Relaxed point defects in La5RhGa2 (Pbam)

Each is one defect in a periodic cell, named by the atoms that it adds and removes. Nearby atoms may have rearranged, and its site needn't be the most stable one. Unless it was free, the lattice is the bulk crystal's, which may come from another functional.

One Rh vacancy (Ga12La30Rh5, net moment 1 μB), relaxed in r2SCAN:
47
Lattice="-8.0537 0 -4.8017 0 -12.2552 0 0 -24.5104 14.4051" pbc="T T T"
La -6.752 -5.12 -2.656
Ga -7.47 -14.293 -2.415
Ga -4.542 -8.204 -2.447
La -5.589 -11.392 -2.345
Rh -7.98 -18.333 -0.068
La -6.957 -8.593 -0.069
La -4.315 -6.151 -0.111
La -1.322 -3.532 -0.104
La -5.22 -14.771 -0.026
Rh -3.976 -12.295 -0.002
La -2.898 -9.783 0.007
La 0 0 0
Ga -3.399 -16.389 2.313
Ga -4.667 -20.424 2.406
Ga -7.455 -14.314 2.397
La -2.514 -13.236 2.391
La -5.557 -11.296 2.359
Ga -0.589 -10.153 2.387
La -1.66 -7.103 2.352
La -6.528 -17.449 2.462
La -7.877 -24.517 4.778
La -2.929 -22.01 4.806
La -6.959 -20.839 4.85
La -4.027 -18.383 4.802
La -1.094 -15.926 4.754
La -5.125 -14.756 4.798
Rh -4.027 -12.255 4.802
La -0.176 -12.249 4.826
La -1.526 -19.316 7.142
Ga -7.465 -26.612 7.216
La -2.497 -25.47 7.244
La -5.54 -23.529 7.212
Ga -0.598 -22.452 7.207
Ga -3.387 -16.342 7.198
La -6.394 -29.662 7.251
Ga -4.655 -20.376 7.29
La -5.155 -26.982 9.597
Rh -4.077 -24.471 9.606
La -2.834 -21.995 9.63
La -6.732 -33.234 9.708
La -3.739 -30.615 9.715
La -1.097 -28.173 9.673
Rh -0.074 -18.432 9.672
La -2.465 -25.374 11.948
Ga -0.583 -22.473 12.018
Ga -3.512 -28.562 12.051
La -1.302 -31.645 12.26

One interstitial N atom (Ga12La30NRh6), relaxed in r2SCAN with the lattice free:
49
Lattice="7.8886 -0.0093 4.8249 -0.0144 12.4192 -0.0016 -0.0421 24.8366 14.4937" pbc="T T T"
La 0.003 12.403 0.017
La 1.51 7.151 2.337
Ga 3.378 4.106 2.434
Ga 0.57 10.337 2.399
La 2.473 13.352 2.424
Rh 0.065 18.654 4.725
La 3.823 6.184 4.839
La 2.808 9.876 4.774
Rh 3.921 12.41 4.808
La 1.067 16.058 4.779
Rh 7.873 6.205 4.911
La 6.748 8.711 4.857
La 5.036 14.927 4.858
La 5.33 11.437 7.207
La 2.354 13.395 7.195
Ga 7.252 14.477 7.237
Ga 3.24 16.529 7.243
La 1.364 19.71 7.166
Ga 0.573 22.806 7.196
Ga 4.465 8.249 7.251
La 6.26 17.684 7.314
La 7.768 12.381 9.613
La 4.944 14.888 9.611
La 0.824 16.105 9.639
Rh 0.008 18.864 9.649
La 6.704 21.114 9.585
Rh 3.862 24.819 9.639
La 3.461 18.608 9.668
La 2.821 22.278 9.662
La 0.136 24.814 9.657
Ga 7.195 14.414 12.015
La 6.325 17.586 11.972
Ga 4.546 20.671 12.035
Ga 0.632 22.795 12.121
La 5.433 23.855 12.092
La 2.477 25.816 12.11
Ga 3.262 28.962 12.059
La 1.505 19.674 12.173
La 6.818 21.226 14.504
La 2.858 22.324 14.52
Rh 3.951 24.767 14.515
La 5.126 27.451 14.499
N 6.36 29.697 14.454
La 4.237 30.954 14.485
La 1.102 28.513 14.558
La 5.473 23.876 16.888
Ga 7.278 26.841 16.94
Ga 4.528 33.11 16.922
La 6.425 30.005 16.958

One interstitial F atom (FGa16La40Rh8), relaxed in r2SCAN with the lattice free:
65
Lattice="-8.2753 0.0435 -9.186 8.209 12.4561 -0.0001 -16.418 -24.9124 -18.3717" pbc="T T T"
Ga -21.123 -20.779 -25.174
La -21.904 -23.992 -25.064
Ga -15.939 -14.458 -25.143
La -19.15 -22.223 -22.991
Rh -17.005 -18.807 -22.991
La -20.264 -18.619 -22.991
La -17.843 -15.995 -22.991
F -14.856 -11.019 -22.991
La -14.956 -17.71 -20.966
La -13.695 -11.535 -20.918
Ga -15.939 -14.458 -20.838
Ga -12.914 -8.323 -20.807
La -17.975 -19.583 -20.44
La -10.746 -13.48 -20.427
La -16.141 -12.358 -18.452
La -12.737 -18.696 -18.37
Rh -15.959 -18.476 -18.417
La -13.732 -15.066 -18.425
Rh -12.799 -12.324 -18.353
La -11.213 -9.915 -18.408
La -9.444 -3.687 -18.443
La -15.12 -21.31 -18.349
La -10.895 -13.396 -16.363
La -9.79 -7.096 -16.379
Ga -11.831 -16.553 -16.189
Ga -8.885 -10.275 -16.215
Ga -12.942 -8.285 -16.038
Ga -7.726 -2.041 -16.045
La -13.926 -11.454 -15.861
La -6.774 -5.17 -15.868
Rh -11.963 -12.546 -13.805
La -8.67 -12.366 -13.805
La -11.074 -9.761 -13.805
La -7.124 -8.635 -13.805
La -12.047 -6.197 -13.805
Rh -8.799 -6.239 -13.805
La -9.623 -3.544 -13.805
La -5.317 -2.442 -13.805
La -6.774 -5.17 -11.742
La -5.717 1.002 -11.749
Ga -7.726 -2.041 -11.565
Ga -4.733 4.171 -11.572
Ga -8.885 -10.275 -11.395
Ga -3.622 -4.097 -11.421
La -9.79 -7.096 -11.231
La -2.686 -0.94 -11.247
La -6.911 -8.854 -9.261
Rh -4.59 0.132 -9.257
La -4.528 -6.24 -9.24
Rh -7.75 -6.02 -9.193
La -5.523 -2.61 -9.185
La -7.932 0.098 -9.158
La -3.004 2.541 -9.202
La -1.235 8.769 -9.167
La -2.537 -1.024 -7.183
La -1.557 5.329 -7.17
Ga -3.595 -4.144 -7.016
Ga -0.558 2.147 -7.011
La 1.462 7.202 -6.644
Rh -3.481 -0.214 -4.619
La -0.371 0.016 -4.619
La 1.132 3.76 -4.619
La 2.95 9.967 -4.619
Ga -0.558 2.147 -2.227
Ga 4.614 8.312 -2.222

One interstitial Cl atom (ClGa16La40Rh8, net moment 1.5 μB), relaxed in r2SCAN with the lattice free:
65
Lattice="-8.0715 -0.0367 -9.6477 8.0163 -12.2766 -0.0001 16.0326 -24.5532 19.2953" pbc="T T T"
La -1.7 -7.39 -7.453
Ga -0.619 -10.34 -7.27
La 2.865 -14.777 -4.837
La 0.969 -8.436 -4.837
Rh -1.005 -6.52 -4.837
La -3.846 -6.121 -4.837
La 2.445 -11.262 -2.509
Ga 4.593 -16.301 -2.421
La 5.512 -13.17 -2.432
Ga -0.619 -10.34 -2.405
La -1.7 -7.39 -2.222
La 1.484 -5.289 -2.018
Rh 3.897 -12.174 -0.052
La 5.117 -9.78 -0.091
La 4.243 -18.349 0.003
La 6.889 -15.875 0.032
La 2.913 -14.735 -0.018
La 0.045 -12.363 0.001
La 1.17 -8.697 -0.004
Rh 7.825 -18.536 0.151
Ga 7.395 -22.599 2.405
La 6.607 -19.508 2.447
La 9.638 -17.488 2.367
Ga 4.552 -16.285 2.412
Ga 8.646 -14.346 2.411
La 5.531 -13.103 2.373
La 2.488 -11.251 2.421
Ga 3.363 -8.178 2.373
La 10.876 -27.036 4.81
La 7.988 -24.625 4.81
La 9.184 -20.934 4.81
La 4.295 -18.396 4.81
Rh 8.121 -18.423 4.81
La 6.897 -15.916 4.81
La 8.047 -12.34 4.81
Rh 4.033 -12.179 4.81
La 5.188 -9.771 4.81
Ga 12.568 -28.561 7.209
La 13.547 -25.379 7.247
La 10.504 -23.528 7.2
Ga 7.395 -22.599 7.216
Ga 11.38 -20.455 7.248
La 6.607 -19.508 7.173
Ga 8.646 -14.346 7.21
La 9.638 -17.488 7.253
Rh 15.841 -30.812 9.469
La 12.259 -30.625 9.618
La 14.905 -28.152 9.588
La 10.93 -27.012 9.638
La 8.061 -24.639 9.62
La 9.187 -20.973 9.624
Rh 11.913 -24.45 9.672
La 13.133 -22.056 9.712
La 17.516 -29.842 11.639
Ga 12.609 -28.578 12.042
Ga 16.655 -26.679 12.05
La 13.528 -25.447 12.052
La 10.461 -23.538 12.129
Ga 11.391 -20.344 12.063
Cl 17.653 -29.734 14.458
La 14.978 -28.227 14.458
Rh 12.041 -24.518 14.458
La 13.134 -22.016 14.458
Ga 19.407 -32.62 16.853
Ga 16.655 -26.679 16.866

One interstitial C atom (CGa16La40Rh8), relaxed in r2SCAN with the lattice free:
65
Lattice="-7.9529 0.0144 -9.648 7.9301 12.365 -0.0001 -15.8603 -24.7302 -19.296" pbc="T T T"
La -21.266 -23.727 -26.502
Ga -20.386 -20.597 -26.536
Ga -15.247 -14.323 -26.538
La -18.512 -22.037 -24.116
C -17.229 -19.808 -24.116
La -19.434 -18.561 -24.116
Rh -15.783 -18.251 -24.116
La -16.915 -15.888 -24.116
La -15.809 -12.262 -24.116
La -14.463 -17.424 -21.651
Ga -15.247 -14.323 -21.694
La -13.336 -11.362 -21.73
Ga -12.456 -8.232 -21.696
La -17.328 -19.592 -21.559
La -12.087 -18.518 -19.312
La -12.978 -14.847 -19.3
La -7.975 -12.376 -19.267
Rh -11.854 -12.337 -19.306
La -10.779 -9.848 -19.254
La -14.71 -21.08 -19.238
Rh -15.739 -18.493 -19.151
La -9.05 -3.651 -19.211
Ga -11.223 -16.452 -16.932
La -10.387 -13.306 -16.865
La -13.396 -11.39 -16.899
Ga -8.498 -10.258 -16.872
Ga -12.507 -8.238 -16.881
La -9.454 -7.072 -16.885
Ga -7.298 -2.077 -16.889
La -6.335 -5.222 -16.793
Rh -11.899 -12.362 -14.468
La -10.78 -9.829 -14.468
La -6.741 -8.664 -14.468
Rh -7.949 -6.166 -14.468
La -9.065 -3.659 -14.468
La -5.007 -2.521 -14.468
La -7.755 -0.07 -14.468
Ga -8.498 -10.258 -12.063
La -9.454 -7.072 -12.05
La -6.335 -5.222 -12.143
La -2.457 -0.941 -12.071
Ga -4.577 4.127 -12.055
Ga -3.293 -4.087 -12.003
Ga -7.298 -2.077 -12.047
La -5.466 0.975 -12.036
Rh -7.809 -6.128 -9.784
La -6.78 -8.715 -9.698
La -0.045 -0.011 -9.668
La -2.849 2.517 -9.682
La -1.12 8.714 -9.725
La -4.157 -6.153 -9.624
La -5.047 -2.482 -9.636
Rh -3.924 0.028 -9.629
La -1.468 5.138 -7.377
Ga -0.551 1.993 -7.27
La 1.398 7.306 -7.285
Ga -3.384 -4.114 -7.215
La -2.415 -0.934 -7.171
Rh -3.931 -0.037 -4.82
La 0.97 3.702 -4.82
La 3.775 6.19 -4.82
La 2.857 9.864 -4.82
La 5.515 11.431 -2.468
Ga -0.551 1.993 -2.369
Ga 4.546 8.251 -2.424

One interstitial S atom (Ga16La40Rh8S, net moment 1.3 μB), relaxed in r2SCAN with the lattice free:
65
Lattice="-8.0598 -0.0142 -9.6607 8.0381 -12.2902 -0.0001 16.0763 -24.5805 19.3214" pbc="T T T"
La -1.612 -7.36 -7.413
Ga -0.581 -10.333 -7.27
La 2.902 -14.765 -4.844
La 0.023 -12.366 -4.844
La 1.042 -8.479 -4.844
Rh -0.703 -6.485 -4.844
La -3.788 -6.091 -4.844
La 2.496 -11.242 -2.482
Ga 4.626 -16.291 -2.437
La 5.547 -13.149 -2.43
Ga -0.581 -10.333 -2.418
La -1.612 -7.36 -2.275
La 1.536 -5.241 -2.066
La 4.305 -18.375 -0.05
La 6.913 -15.888 0.032
La 2.941 -14.73 -0.047
La 0.081 -12.338 -0.015
Rh 3.952 -12.199 -0.028
La 5.152 -9.788 -0.049
La 1.18 -8.673 0.03
Rh 7.864 -18.541 0.153
Ga 7.44 -22.576 2.397
La 9.655 -17.523 2.383
Ga 4.575 -16.313 2.395
Ga 8.66 -14.37 2.416
La 5.539 -13.172 2.406
La 2.511 -11.279 2.437
Ga 3.414 -8.183 2.401
La 6.581 -19.478 2.456
La 10.851 -27.118 4.817
La 8.031 -24.582 4.817
La 9.222 -20.938 4.817
La 4.185 -18.382 4.817
Rh 8.123 -18.436 4.817
La 6.926 -15.936 4.817
Rh 4.03 -12.212 4.817
La 5.2 -9.778 4.817
Ga 12.613 -28.603 7.239
La 13.577 -25.462 7.227
La 10.549 -23.569 7.197
Ga 7.44 -22.576 7.237
Ga 11.452 -20.473 7.232
La 6.581 -19.478 7.177
Ga 8.66 -14.37 7.217
La 9.655 -17.523 7.251
Rh 15.903 -30.831 9.48
La 14.951 -28.178 9.602
La 8.119 -24.628 9.648
La 9.218 -20.963 9.604
La 12.344 -30.665 9.684
La 10.979 -27.02 9.68
Rh 11.991 -24.49 9.662
La 13.19 -22.078 9.683
La 17.612 -29.821 11.7
Ga 11.443 -20.392 12.042
Ga 12.664 -28.582 12.071
Ga 16.684 -26.663 12.053
La 13.585 -25.439 12.063
La 10.534 -23.532 12.115
S 17.537 -29.855 14.477
La 15.036 -28.218 14.478
Rh 12.072 -24.506 14.478
La 13.185 -22.035 14.478
Ga 19.481 -32.683 16.913
Ga 16.684 -26.663 16.902
